Relaxed surfaces of AcTe2 (P21/c)

Miller indices refer to the conventional cell with roughly a = 9.4 Å, b = 4.7 Å, c = 9.3 Å, beta = 90.1°. A slab's termination, or an adsorbate's site, needn't be the most stable one. Unless it was free, the lattice is the bulk crystal's, which may come from another functional.

A (100) slab (8 Ac and 16 Te atoms), relaxed in r2SCAN+rVV10:
24
Lattice="4.6694 0 0 0 9.4153 0 0 0 32.2118" pbc="T T F"
Te 3.495 1.169 7.806
Te 3.509 5.877 7.806
Ac 1.02 3.517 8.786
Ac 1.314 8.225 8.786
Te 1.127 1.16 11.383
Te 3.135 3.531 11.365
Te 1.207 5.868 11.383
Te 3.869 8.239 11.365
Ac 3.484 1.173 13.969
Ac 3.52 5.881 13.969
Te 1.139 3.524 14.839
Te 1.196 8.232 14.839
Te 3.474 1.172 17.372
Te 3.53 5.88 17.372
Ac 1.149 3.524 18.243
Ac 1.185 8.231 18.243
Te 0.8 1.166 20.847
Te 3.462 3.537 20.829
Te 1.534 5.873 20.847
Te 3.542 8.244 20.829
Ac 3.355 1.18 23.425
Ac 3.649 5.887 23.425
Te 1.16 3.527 24.406
Te 1.174 8.235 24.406

A (112) slab (16 Ac and 32 Te atoms), relaxed in r2SCAN+rVV10 with the first 24 atoms held:
48
Lattice="10.563 0 0 -4.1233 12.6039 0 0 0 26.7042" pbc="T T F"
Ac 3.013 6.087 11.029
Ac 0.87 12.499 11.152
Te 4.788 3.24 11.355
Te 2.707 9.568 11.384
Te 0.734 3.455 11.648
Te -0.282 6.663 11.606
Te 1.568 0.648 11.928
Te -1.54 10.043 11.969
Te 8.077 0.863 12.221
Te 6.034 7.139 12.192
Ac 7.872 4.208 12.423
Ac 5.729 10.619 12.547
Ac 0.949 8.872 14.158
Ac 2.929 2.68 14.281
Te 2.724 6.025 14.484
Te 0.643 12.353 14.513
Te -2.346 9.448 14.735
Te -1.33 6.24 14.776
Te 0.52 0.224 15.098
Te -0.496 3.432 15.057
Te 6.012 3.647 15.349
Te 3.97 9.923 15.32
Ac 5.808 6.992 15.552
Ac 7.788 0.8 15.675
Te 6.86 0.456 8.214
Ac 5.126 3.356 8.179
Te 1.825 3.883 8.171
Te 4.807 6.807 8.179
Ac 2.99 9.701 8.259
Te 2.724 0.952 8.399
Te 0.656 7.102 8.665
Te -0.395 10.372 8.683
Te 8.135 4.38 9.074
Te 6.015 10.689 9.183
Ac 9.931 1.483 9.316
Ac 7.796 7.809 9.464
Ac -1.119 11.682 17.24
Ac 0.87 5.404 17.388
Te 0.662 8.802 17.522
Te 2.666 2.508 17.63
Te 7.072 9.12 18.021
Te 6.022 12.389 18.039
Te 8.076 5.936 18.305
Ac 3.688 9.79 18.445
Te 5.993 0.081 18.526
Te 8.976 3.005 18.533
Ac 5.675 3.531 18.525
Te 3.941 6.432 18.49

A (112) slab (16 Ac and 32 Te atoms), relaxed in r2SCAN+rVV10 with the first 24 atoms held:
48
Lattice="10.563 0 0 -4.1233 12.6039 0 0 0 26.7042" pbc="T T F"
Ac 3.013 6.087 11.029
Ac 0.87 12.499 11.152
Te 4.788 3.24 11.355
Te 2.707 9.568 11.384
Te 0.734 3.455 11.648
Te -0.282 6.663 11.606
Te 1.568 0.648 11.928
Te -1.54 10.043 11.969
Te 8.077 0.863 12.221
Te 6.034 7.139 12.192
Ac 7.872 4.208 12.423
Ac 5.729 10.619 12.547
Ac 0.949 8.872 14.158
Ac 2.929 2.68 14.281
Te 2.724 6.025 14.484
Te 0.643 12.353 14.513
Te -2.346 9.448 14.735
Te -1.33 6.24 14.776
Te 0.52 0.224 15.098
Te -0.496 3.432 15.057
Te 6.012 3.647 15.349
Te 3.97 9.923 15.32
Ac 5.808 6.992 15.552
Ac 7.788 0.8 15.675
Te 1.833 3.819 8.126
Te 6.848 0.447 8.211
Ac 5.126 3.347 8.176
Te 4.789 6.798 8.172
Ac 2.938 9.685 8.258
Te 2.705 0.964 8.39
Te 0.662 7.051 8.733
Te -0.423 10.408 8.731
Te 8.132 4.378 9.074
Te 5.984 10.678 9.177
Ac 9.914 1.466 9.323
Ac 7.783 7.818 9.459
Ac -1.106 11.674 17.245
Ac 0.887 5.421 17.381
Te 0.693 8.813 17.527
Te 2.669 2.509 17.63
Te 7.101 9.083 17.973
Te 6.016 12.441 17.971
Te 8.096 5.923 18.314
Ac 3.739 9.806 18.446
Te 6.012 0.089 18.532
Ac 5.675 3.54 18.528
Te 3.952 6.44 18.494
Te 8.968 3.069 18.578
